Relaxed surfaces of Tl5As (C2/m)

Miller indices refer to the conventional cell with roughly a = 12.2 Å, b = 4.2 Å, c = 7.3 Å, beta = 105.7°. A slab's termination, or an adsorbate's site, needn't be the most stable one. Unless it was free, the lattice is the bulk crystal's, which may come from another functional.

A (001) slab (4 As and 20 Tl atoms), relaxed in r2SCAN:
24
Lattice="6.3888 0 0 2.5528 7.663 0 0 0 28.6607" pbc="T T F"
Tl 2.849 7.559 7.685
Tl 4.971 2.686 8.592
Tl 6.215 6.363 8.569
Tl 1.743 1.866 9.719
Tl 2.872 5.18 9.795
As 5.512 0.316 10.6
As 6.555 4.193 10.738
Tl 5.397 6.86 11.701
Tl 4.121 2.749 11.904
Tl 2.235 5.733 12.915
Tl 0.899 1.754 13
Tl 5.786 4.562 14.149
Tl 4.45 0.541 14.512
Tl 2.948 3.35 15.661
Tl 4.164 7.033 15.746
Tl 6.114 2.354 16.757
Tl 7.392 5.906 16.96
As 3.681 0.91 17.923
As 4.724 4.788 18.061
Tl 2.104 3.237 18.942
Tl 3.528 7.587 18.866
Tl 5.265 2.417 20.069
Tl 6.574 6.403 20.092
Tl 3.551 5.208 20.975

A (20-1) slab (6 As and 30 Tl atoms), relaxed in r2SCAN with the first 18 atoms held:
36
Lattice="8.4448 0 0 -1.9313 7.8427 0 0 0 30.2124" pbc="T T F"
Tl 1.958 2.562 12.471
Tl 0.992 6.483 12.471
Tl 5.056 1.245 12.819
Tl 4.09 5.166 12.819
Tl 7.188 3.85 13.167
Tl 6.222 7.771 13.167
Tl 2.109 0.519 15.356
Tl 1.144 4.441 15.356
As 7.584 1.867 15.454
As 6.618 5.789 15.454
Tl 4.613 3.216 15.552
Tl 3.647 7.137 15.552
Tl 7.014 3.807 17.742
Tl 6.048 7.728 17.742
Tl 1.667 2.49 18.09
Tl 0.701 6.411 18.09
Tl 4.764 1.173 18.438
Tl 3.799 5.095 18.438
Tl 4.581 1.102 7.483
Tl 0.168 0.126 7.71
Tl 1.916 2.875 7.743
Tl 0.991 6.176 7.662
Tl 6.982 3.658 7.852
As 2.476 0.604 9.841
Tl 3.424 6.943 9.998
Tl 4.319 3.215 10.102
As 1.461 4.538 10.145
Tl -1.416 5.89 10.344
Tl -0.456 1.941 10.425
Tl 7.425 2 20.428
As 3.766 2.971 20.59
As 2.665 6.901 20.61
Tl 2.046 0.513 20.914
Tl 1.263 4.428 21.165
Tl 5.027 5.418 21.734
Tl 5.143 1.217 22.568

A (201) slab (4 As and 20 Tl atoms), relaxed in r2SCAN with the first 9 atoms held:
24
Lattice="4.0385 0 0 -2.0192 10.7715 0 0 0 29.5226" pbc="T T F"
As 0 3.114 11.77
Tl 2.019 5.334 12.328
Tl 0 8.088 13.255
Tl 0 0 13.777
Tl 2.019 2.684 14.298
Tl 0 5.437 15.225
As 2.019 7.657 15.783
Tl 0 9.877 16.341
Tl 0 1.86 17.268
Tl 2.017 7.536 6.948
Tl 0 0.598 7.972
As -0.004 9.222 8.325
Tl 2.023 3.483 9.32
Tl 0.002 6.213 9.638
Tl 2.019 8.844 10.501
Tl 2.02 0.855 11.228
Tl 2.018 4.521 17.773
Tl 0 7.167 18.216
Tl 2.019 9.912 19.111
As 2.018 1.365 19.815
Tl 0.007 3.57 20.424
Tl 2.017 6.315 20.895
Tl -0.002 8.926 21.592
Tl -0.002 0.844 22.147
